Relaxed structures from a DFT study of Mo on Ru's site at the prismatic ⟨a⟩ edge dislocation in Ru (P63/mmc)

They can include metastable forms and reference structures, such as a clean host or a free molecule. Learned potentials proposed many of the starting structures, and made any amorphous part.

The defect in the dipole's cell (MoRu647), relaxed in PBEsol with the first 418 atoms held:
648
Lattice="36.5623 0 0 1.2785 27.9945 0 0 0 8.4954" pbc="T T T"
Ru 16.396 1.511 0.001
Ru 13.59 1.647 0.001
Ru 35.95 1.571 0.001
Ru 2.203 1.706 0.001
Ru 5.069 1.844 0.001
Ru 10.767 1.772 0.001
Ru 7.897 1.909 0.001
Ru 20.654 3.629 0.001
Ru 17.89 3.741 0.001
Ru 31.65 3.666 0.001
Ru 34.426 3.784 0.001
Ru 0.657 3.914 0.001
Ru 15.121 3.865 0.001
Ru 12.313 3.998 0.001
Ru 3.474 4.056 0.001
Ru 9.509 4.143 0.001
Ru 6.395 4.243 0.001
Ru 22.066 5.915 0.001
Ru 24.777 5.869 0.001
Ru 27.488 5.876 0.001
Ru 30.207 5.932 0.001
Ru 19.352 6 0.001
Ru 32.933 6.026 0.001
Ru 16.627 6.112 0.001
Ru 35.669 6.143 0.001
Ru 13.882 6.231 0.001
Ru 1.887 6.271 0.001
Ru 4.671 6.44 0
Ru 8.126 6.424 0.002
Ru 11.076 6.373 0.001
Ru 23.445 8.224 0.001
Ru 26.122 8.202 0.002
Ru 28.802 8.229 0.001
Ru 20.774 8.295 0.001
Ru 31.477 8.304 0.001
Ru 18.115 8.397 0.001
Ru 34.137 8.417 0.001
Ru 15.479 8.521 0.001
Ru 36.764 8.554 0.001
Ru 2.775 8.739 0.001
Ru 12.884 8.674 0.001
Ru 5.314 8.927 0
Ru 10.343 8.872 0.001
Ru 7.816 8.973 0
Ru 24.787 10.545 0.002
Ru 27.44 10.544 0.001
Ru 22.142 10.601 0.001
Ru 30.089 10.6 0.002
Ru 19.509 10.702 0.001
Ru 32.725 10.705 0.001
Ru 16.89 10.828 0.001
Ru 35.343 10.842 0.001
Ru 1.378 11.002 0.001
Ru 14.286 10.968 0.001
Ru 11.699 11.111 0
Ru 3.963 11.15 0
Ru 9.12 11.232 0
Ru 6.54 11.268 0
Ru 20.863 13.015 0.002
Ru 18.256 13.143 0.001
Ru 33.964 13.14 0.001
Ru 15.657 13.281 0.001
Ru 36.562 13.297 0.001
Ru 2.6 13.446 0.001
Ru 13.059 13.422 0.001
Ru 10.453 13.534 0
Ru 5.211 13.555 0
Ru 7.834 13.588 0
Ru 17.01 15.596 0.001
Ru 1.245 15.732 0.001
Ru 14.404 15.726 0.001
Ru 3.868 15.844 0.001
Ru 11.784 15.834 0.001
Ru 6.508 15.903 0
Ru 9.151 15.898 0
Ru 15.769 18.034 0.001
Ru 2.503 18.141 0.001
Ru 13.133 18.141 0.001
Ru 5.159 18.216 0.001
Ru 7.822 18.243 0
Ru 10.483 18.217 0.001
Ru 14.523 20.439 0.001
Ru 3.776 20.514 0.001
Ru 11.845 20.524 0.001
Ru 6.469 20.566 0.001
Ru 9.158 20.57 0.001
Ru 15.982 22.708 0.001
Ru 2.343 22.786 0.001
Ru 13.249 22.813 0.001
Ru 5.077 22.868 0.001
Ru 7.804 22.904 0.001
Ru 10.526 22.884 0.001
Ru 3.651 25.136 0.001
Ru 14.694 25.067 0.001
Ru 6.417 25.216 0.001
Ru 9.171 25.229 0.001
Ru 11.925 25.176 0.001
Ru 16.175 27.292 0.001
Ru 2.173 27.36 0.001
Ru 13.38 27.418 0.001
Ru 4.981 27.483 0.001
Ru 10.567 27.534 0.001
Ru 7.786 27.562 0.001
Ru 14.957 0.839 2.125
Ru 0.827 0.902 2.125
Ru 3.659 1.037 2.125
Ru 12.157 0.965 2.125
Ru 6.496 1.134 2.125
Ru 9.307 1.102 2.125
Ru 19.245 2.928 2.125
Ru 16.472 3.05 2.125
Ru 33.07 2.978 2.125
Ru 35.86 3.106 2.125
Ru 2.108 3.243 2.125
Ru 13.678 3.187 2.125
Ru 10.872 3.315 2.124
Ru 4.968 3.399 2.125
Ru 7.934 3.515 2.124
Ru 23.413 5.112 2.125
Ru 26.134 5.093 2.125
Ru 28.861 5.13 2.125
Ru 20.689 5.183 2.125
Ru 31.595 5.213 2.125
Ru 17.957 5.288 2.125
Ru 34.339 5.323 2.125
Ru 0.541 5.446 2.125
Ru 15.217 5.404 2.125
Ru 12.43 5.527 2.125
Ru 3.346 5.568 2.125
Ru 6.318 5.638 2.125
Ru 9.603 5.611 2.124
Ru 24.779 7.427 2.125
Ru 27.469 7.432 2.125
Ru 22.092 7.472 2.125
Ru 30.161 7.484 2.125
Ru 19.414 7.556 2.125
Ru 32.845 7.577 2.125
Ru 16.748 7.666 2.125
Ru 35.508 7.695 2.125
Ru 1.57 7.84 2.125
Ru 14.112 7.795 2.125
Ru 4.108 8.04 2.125
Ru 6.596 8.019 2.122
Ru 11.534 7.96 2.124
Ru 9.025 8.075 2.125
Ru 23.453 9.779 2.125
Ru 26.115 9.755 2.125
Ru 28.778 9.782 2.125
Ru 20.803 9.855 2.125
Ru 31.433 9.858 2.125
Ru 18.169 9.961 2.125
Ru 34.069 9.974 2.125
Ru 15.552 10.085 2.125
Ru 36.681 10.11 2.125
Ru 12.957 10.219 2.124
Ru 2.706 10.267 2.124
Ru 5.28 10.43 2.124
Ru 10.38 10.374 2.124
Ru 7.823 10.495 2.124
Ru 24.786 12.099 2.125
Ru 22.152 12.162 2.125
Ru 19.533 12.269 2.125
Ru 32.691 12.267 2.125
Ru 16.926 12.399 2.125
Ru 35.298 12.409 2.125
Ru 14.328 12.541 2.125
Ru 1.331 12.571 2.125
Ru 3.927 12.704 2.124
Ru 11.735 12.678 2.124
Ru 6.529 12.803 2.124
Ru 9.135 12.777 2.124
Ru 18.28 14.714 2.125
Ru 15.679 14.852 2.125
Ru 36.534 14.86 2.125
Ru 2.579 14.997 2.124
Ru 13.073 14.981 2.124
Ru 5.198 15.096 2.124
Ru 7.83 15.126 2.124
Ru 10.457 15.081 2.124
Ru 17.046 17.167 2.125
Ru 1.212 17.295 2.125
Ru 14.427 17.294 2.125
Ru 3.847 17.399 2.124
Ru 11.796 17.395 2.124
Ru 6.497 17.454 2.124
Ru 9.149 17.451 2.124
Ru 15.822 19.598 2.125
Ru 2.46 19.695 2.125
Ru 13.163 19.7 2.124
Ru 5.136 19.769 2.124
Ru 7.815 19.795 2.124
Ru 10.493 19.772 2.124
Ru 14.585 21.995 2.125
Ru 3.73 22.066 2.125
Ru 6.45 22.121 2.124
Ru 9.16 22.127 2.124
Ru 11.872 22.081 2.124
Ru 2.289 24.333 2.125
Ru 16.049 24.255 2.125
Ru 5.052 24.422 2.124
Ru 10.537 24.442 2.125
Ru 13.284 24.367 2.125
Ru 7.796 24.463 2.124
Ru 17.544 26.485 2.125
Ru 14.748 26.611 2.125
Ru 3.606 26.682 2.125
Ru 11.949 26.733 2.125
Ru 6.4 26.777 2.125
Ru 9.174 26.795 2.124
Ru 16.396 1.511 4.249
Ru 13.59 1.647 4.249
Ru 35.95 1.571 4.249
Ru 2.203 1.706 4.249
Ru 5.069 1.844 4.248
Ru 10.767 1.772 4.249
Ru 7.897 1.909 4.248
Ru 20.654 3.629 4.249
Ru 17.89 3.741 4.249
Ru 31.65 3.666 4.249
Ru 34.426 3.784 4.249
Ru 0.657 3.914 4.249
Ru 15.121 3.864 4.249
Ru 12.313 3.998 4.249
Ru 3.474 4.056 4.248
Ru 9.509 4.143 4.249
Ru 6.395 4.243 4.249
Ru 22.066 5.915 4.249
Ru 24.777 5.869 4.249
Ru 27.488 5.876 4.249
Ru 30.207 5.932 4.249
Ru 19.352 6 4.249
Ru 32.933 6.026 4.249
Ru 16.627 6.112 4.249
Ru 35.669 6.143 4.249
Ru 13.882 6.231 4.248
Ru 1.887 6.271 4.248
Ru 4.671 6.439 4.248
Ru 8.126 6.424 4.25
Ru 11.076 6.373 4.249
Ru 23.445 8.224 4.249
Ru 26.122 8.202 4.249
Ru 28.802 8.229 4.249
Ru 20.774 8.295 4.249
Ru 31.477 8.304 4.249
Ru 18.115 8.397 4.249
Ru 34.137 8.417 4.249
Ru 15.479 8.521 4.249
Ru 36.764 8.554 4.249
Ru 2.775 8.739 4.248
Ru 12.884 8.674 4.248
Ru 5.314 8.927 4.248
Ru 10.343 8.872 4.249
Ru 7.816 8.973 4.247
Ru 24.787 10.545 4.249
Ru 27.44 10.544 4.249
Ru 22.142 10.601 4.249
Ru 30.089 10.6 4.249
Ru 19.509 10.702 4.249
Ru 32.725 10.705 4.249
Ru 16.89 10.828 4.249
Ru 35.343 10.842 4.249
Ru 1.378 11.002 4.248
Ru 14.286 10.968 4.249
Ru 11.699 11.111 4.248
Ru 3.963 11.15 4.248
Ru 9.12 11.232 4.248
Ru 6.54 11.268 4.248
Ru 20.863 13.015 4.249
Ru 18.256 13.143 4.249
Ru 33.964 13.14 4.249
Ru 15.657 13.281 4.249
Ru 36.562 13.297 4.249
Ru 2.6 13.446 4.248
Ru 13.059 13.422 4.248
Ru 10.453 13.534 4.248
Ru 5.211 13.555 4.248
Ru 7.834 13.588 4.248
Ru 17.01 15.596 4.249
Ru 1.245 15.732 4.248
Ru 14.404 15.726 4.248
Ru 3.868 15.844 4.248
Ru 11.784 15.834 4.248
Ru 6.508 15.903 4.248
Ru 9.151 15.898 4.248
Ru 15.769 18.034 4.249
Ru 2.503 18.141 4.248
Ru 13.133 18.141 4.248
Ru 5.159 18.216 4.248
Ru 7.822 18.243 4.248
Ru 10.483 18.217 4.248
Ru 14.523 20.439 4.248
Ru 3.776 20.514 4.248
Ru 11.845 20.524 4.248
Ru 6.469 20.566 4.248
Ru 9.158 20.57 4.248
Ru 15.982 22.708 4.249
Ru 2.343 22.786 4.249
Ru 13.249 22.813 4.248
Ru 5.077 22.868 4.248
Ru 7.804 22.904 4.248
Ru 10.526 22.884 4.248
Ru 3.651 25.136 4.249
Ru 14.694 25.067 4.249
Ru 6.417 25.216 4.248
Ru 9.171 25.229 4.248
Ru 11.925 25.176 4.248
Ru 16.175 27.292 4.249
Ru 2.173 27.36 4.249
Ru 13.38 27.418 4.249
Ru 4.981 27.483 4.249
Ru 10.567 27.534 4.248
Ru 7.786 27.562 4.248
Ru 14.957 0.839 6.372
Ru 0.827 0.902 6.372
Ru 3.659 1.037 6.372
Ru 12.157 0.965 6.373
Ru 6.496 1.134 6.372
Ru 9.307 1.102 6.372
Ru 19.245 2.928 6.373
Ru 16.472 3.05 6.373
Ru 33.07 2.978 6.373
Ru 35.86 3.106 6.372
Ru 2.108 3.243 6.372
Ru 13.678 3.187 6.373
Ru 10.872 3.315 6.372
Ru 4.968 3.399 6.372
Ru 7.934 3.515 6.372
Ru 23.413 5.112 6.373
Ru 26.134 5.093 6.373
Ru 28.861 5.13 6.373
Ru 20.689 5.183 6.373
Ru 31.595 5.213 6.373
Ru 17.957 5.288 6.373
Ru 34.339 5.323 6.372
Ru 0.541 5.446 6.372
Ru 15.217 5.404 6.373
Ru 12.43 5.527 6.373
Ru 3.346 5.568 6.373
Ru 6.318 5.638 6.373
Ru 9.602 5.611 6.372
Ru 24.779 7.427 6.373
Ru 27.469 7.432 6.373
Ru 22.092 7.472 6.373
Ru 30.161 7.484 6.373
Ru 19.414 7.556 6.373
Ru 32.845 7.577 6.372
Ru 16.748 7.666 6.373
Ru 35.508 7.695 6.373
Ru 1.57 7.84 6.373
Ru 14.112 7.795 6.372
Ru 4.108 8.04 6.372
Ru 6.596 8.019 6.37
Ru 11.534 7.96 6.372
Ru 9.025 8.075 6.372
Ru 23.453 9.779 6.373
Ru 26.115 9.755 6.373
Ru 28.778 9.782 6.373
Ru 20.803 9.855 6.373
Ru 31.433 9.858 6.373
Ru 18.169 9.961 6.373
Ru 34.069 9.974 6.373
Ru 15.552 10.085 6.372
Ru 36.681 10.11 6.372
Ru 12.957 10.219 6.372
Ru 2.706 10.267 6.372
Ru 5.28 10.43 6.371
Ru 10.38 10.374 6.372
Ru 7.823 10.495 6.371
Ru 24.786 12.099 6.373
Ru 22.152 12.162 6.373
Ru 19.533 12.269 6.373
Ru 32.691 12.267 6.373
Ru 16.926 12.399 6.372
Ru 35.298 12.409 6.372
Ru 14.328 12.541 6.372
Ru 1.331 12.571 6.372
Ru 3.927 12.704 6.372
Ru 11.735 12.678 6.372
Ru 6.529 12.803 6.371
Ru 9.135 12.777 6.371
Ru 18.28 14.714 6.372
Ru 15.679 14.852 6.372
Ru 36.534 14.86 6.372
Ru 2.579 14.997 6.372
Ru 13.073 14.981 6.372
Ru 5.198 15.096 6.371
Ru 7.83 15.126 6.372
Ru 10.457 15.081 6.371
Ru 17.046 17.167 6.372
Ru 1.212 17.295 6.372
Ru 14.427 17.294 6.372
Ru 3.847 17.399 6.372
Ru 11.796 17.395 6.372
Ru 6.497 17.454 6.372
Ru 9.149 17.451 6.372
Ru 15.822 19.598 6.372
Ru 2.46 19.695 6.372
Ru 13.163 19.7 6.372
Ru 5.136 19.769 6.372
Ru 7.815 19.795 6.372
Ru 10.493 19.772 6.372
Ru 14.585 21.995 6.372
Ru 3.73 22.066 6.372
Ru 6.45 22.121 6.372
Ru 9.16 22.127 6.372
Ru 11.872 22.081 6.372
Ru 2.289 24.333 6.372
Ru 16.049 24.255 6.372
Ru 5.052 24.422 6.372
Ru 10.537 24.442 6.372
Ru 13.284 24.367 6.372
Ru 7.796 24.463 6.372
Ru 17.544 26.485 6.372
Ru 14.748 26.611 6.372
Ru 3.606 26.682 6.372
Ru 11.949 26.733 6.372
Ru 6.4 26.777 6.372
Ru 9.174 26.795 6.372
Ru 24.766 1.206 0.002
Ru 27.54 1.225 0.002
Ru 21.987 1.265 0.001
Ru 30.335 1.317 0.002
Ru 19.192 1.383 0.001
Ru 33.139 1.439 0.001
Ru 26.142 3.537 0.002
Ru 23.401 3.555 0.001
Ru 28.888 3.577 0.002
Ru 23.479 12.914 0.001
Ru 26.106 12.87 0.001
Ru 28.739 12.902 0.002
Ru 31.357 13.001 0.001
Ru 24.803 15.22 0.001
Ru 27.407 15.192 0.001
Ru 22.201 15.317 0.001
Ru 30.009 15.293 0.001
Ru 32.605 15.428 0.001
Ru 19.608 15.452 0.001
Ru 35.2 15.59 0.001
Ru 26.111 17.498 0.001
Ru 23.555 17.616 0.001
Ru 28.659 17.556 0.001
Ru 31.231 17.731 0.001
Ru 20.978 17.774 0.001
Ru 18.384 17.909 0.001
Ru 33.817 17.888 0.001
Ru 36.43 18.025 0.001
Ru 24.906 19.937 0.001
Ru 22.396 20.026 0.002
Ru 27.349 19.981 0.002
Ru 29.826 19.964 0.001
Ru 19.824 20.198 0.001
Ru 32.366 20.157 0.001
Ru 17.189 20.329 0.001
Ru 34.99 20.303 0.001
Ru 1.091 20.422 0.001
Ru 24.396 22.378 0.003
Mo 27.598 22.389 0.001
Ru 30.576 22.428 0.002
Ru 21.506 22.467 0.001
Ru 18.728 22.59 0.001
Ru 33.4 22.553 0.002
Ru 36.156 22.675 0.001
Ru 25.954 24.528 0.002
Ru 29.004 24.61 0.002
Ru 23.089 24.666 0.002
Ru 20.258 24.809 0.001
Ru 31.822 24.752 0.002
Ru 17.469 24.943 0.001
Ru 34.644 24.894 0.002
Ru 37.43 25.02 0.001
Ru 24.627 26.915 0.002
Ru 27.443 26.867 0.002
Ru 21.787 27.024 0.001
Ru 30.287 26.976 0.002
Ru 33.112 27.094 0.001
Ru 18.981 27.156 0.001
Ru 35.924 27.228 0.001
Ru 26.153 0.438 2.126
Ru 23.368 0.472 2.127
Ru 28.961 0.524 2.126
Ru 20.56 0.576 2.125
Ru 31.767 0.638 2.125
Ru 17.764 0.703 2.125
Ru 34.579 0.77 2.125
Ru 22.013 2.822 2.125
Ru 24.77 2.771 2.126
Ru 27.522 2.785 2.126
Ru 30.29 2.864 2.125
Ru 27.429 12.095 2.125
Ru 30.068 12.155 2.125
Ru 26.102 14.408 2.126
Ru 28.726 14.443 2.126
Ru 23.484 14.46 2.125
Ru 20.877 14.572 2.125
Ru 31.336 14.551 2.125
Ru 33.936 14.702 2.125
Ru 27.395 16.732 2.124
Ru 24.815 16.761 2.125
Ru 29.974 16.844 2.126
Ru 22.237 16.882 2.125
Ru 19.649 17.026 2.125
Ru 32.558 16.997 2.125
Ru 35.156 17.156 2.125
Ru 26.116 19.024 2.118
Ru 23.591 19.118 2.121
Ru 28.627 19.06 2.123
Ru 21.051 19.318 2.126
Ru 31.162 19.258 2.124
Ru 33.734 19.444 2.125
Ru 18.457 19.473 2.126
Ru 36.362 19.582 2.125
Ru 22.865 21.614 2.116
Ru 29.212 21.564 2.134
Ru 32.047 21.723 2.124
Ru 20.061 21.764 2.126
Ru 17.312 21.883 2.124
Ru 34.827 21.855 2.126
Ru 1.003 21.973 2.125
Ru 24.44 23.84 2.123
Ru 27.539 23.797 2.131
Ru 30.462 23.934 2.124
Ru 21.63 23.995 2.122
Ru 18.82 24.129 2.126
Ru 33.279 24.085 2.125
Ru 36.074 24.214 2.126
Ru 26.025 26.102 2.129
Ru 23.182 26.221 2.125
Ru 28.887 26.166 2.125
Ru 20.349 26.346 2.124
Ru 31.73 26.292 2.126
Ru 34.554 26.427 2.125
Ru 37.362 26.558 2.125
Ru 25.888 21.576 2.215
Ru 24.768 1.205 4.249
Ru 27.539 1.223 4.249
Ru 21.985 1.266 4.249
Ru 30.337 1.319 4.249
Ru 19.191 1.384 4.249
Ru 33.139 1.44 4.249
Ru 26.142 3.537 4.249
Ru 23.401 3.555 4.249
Ru 28.889 3.577 4.249
Ru 23.478 12.914 4.249
Ru 26.106 12.87 4.249
Ru 28.738 12.902 4.249
Ru 31.357 13.001 4.249
Ru 24.801 15.218 4.249
Ru 27.407 15.196 4.249
Ru 22.201 15.316 4.249
Ru 30.01 15.292 4.249
Ru 32.605 15.428 4.249
Ru 19.609 15.452 4.249
Ru 35.2 15.59 4.249
Ru 26.112 17.504 4.249
Ru 23.556 17.619 4.249
Ru 28.655 17.568 4.249
Ru 31.23 17.732 4.249
Ru 20.979 17.774 4.249
Ru 18.385 17.91 4.249
Ru 33.816 17.889 4.249
Ru 36.43 18.025 4.249
Ru 24.91 19.913 4.248
Ru 22.404 20.034 4.249
Ru 27.338 19.974 4.249
Ru 29.823 19.955 4.249
Ru 19.826 20.2 4.249
Ru 32.364 20.156 4.249
Ru 17.189 20.329 4.249
Ru 34.989 20.304 4.249
Ru 1.091 20.422 4.249
Ru 27.62 22.406 4.25
Ru 30.581 22.432 4.249
Ru 21.515 22.468 4.249
Ru 18.723 22.59 4.249
Ru 33.392 22.553 4.249
Ru 36.158 22.675 4.249
Ru 25.975 24.49 4.25
Ru 28.999 24.608 4.25
Ru 23.076 24.68 4.25
Ru 20.261 24.807 4.249
Ru 31.823 24.753 4.25
Ru 17.468 24.944 4.249
Ru 34.642 24.892 4.249
Ru 37.43 25.02 4.249
Ru 24.623 26.906 4.25
Ru 27.445 26.866 4.25
Ru 21.784 27.027 4.249
Ru 30.29 26.974 4.25
Ru 33.11 27.094 4.249
Ru 18.982 27.156 4.249
Ru 35.924 27.228 4.249
Ru 24.325 22.387 4.25
Ru 25.884 21.575 6.283
Ru 26.153 0.438 6.373
Ru 23.368 0.472 6.372
Ru 28.961 0.524 6.372
Ru 20.56 0.576 6.373
Ru 31.767 0.638 6.373
Ru 17.764 0.703 6.373
Ru 34.579 0.77 6.372
Ru 22.013 2.821 6.373
Ru 24.769 2.771 6.373
Ru 27.522 2.785 6.373
Ru 30.29 2.864 6.373
Ru 27.43 12.095 6.373
Ru 30.068 12.155 6.373
Ru 26.102 14.408 6.372
Ru 28.726 14.443 6.372
Ru 23.484 14.46 6.373
Ru 20.877 14.572 6.373
Ru 31.336 14.551 6.373
Ru 33.936 14.702 6.373
Ru 27.395 16.732 6.374
Ru 24.815 16.761 6.372
Ru 29.974 16.844 6.372
Ru 22.237 16.882 6.372
Ru 19.649 17.026 6.372
Ru 32.558 16.997 6.372
Ru 35.156 17.156 6.373
Ru 26.116 19.024 6.379
Ru 23.591 19.118 6.376
Ru 28.626 19.06 6.374
Ru 21.051 19.318 6.372
Ru 31.162 19.258 6.374
Ru 33.734 19.444 6.373
Ru 18.457 19.473 6.373
Ru 36.362 19.582 6.373
Ru 22.866 21.614 6.382
Ru 29.212 21.563 6.366
Ru 32.047 21.723 6.374
Ru 20.061 21.763 6.372
Ru 17.312 21.883 6.373
Ru 34.827 21.855 6.372
Ru 1.003 21.973 6.373
Ru 24.44 23.839 6.376
Ru 27.539 23.796 6.368
Ru 30.462 23.933 6.376
Ru 21.63 23.996 6.375
Ru 18.82 24.129 6.372
Ru 33.279 24.085 6.374
Ru 36.074 24.214 6.372
Ru 26.025 26.102 6.37
Ru 23.182 26.221 6.374
Ru 28.887 26.166 6.374
Ru 20.348 26.346 6.373
Ru 31.73 26.292 6.373
Ru 34.554 26.427 6.373
Ru 37.362 26.558 6.373
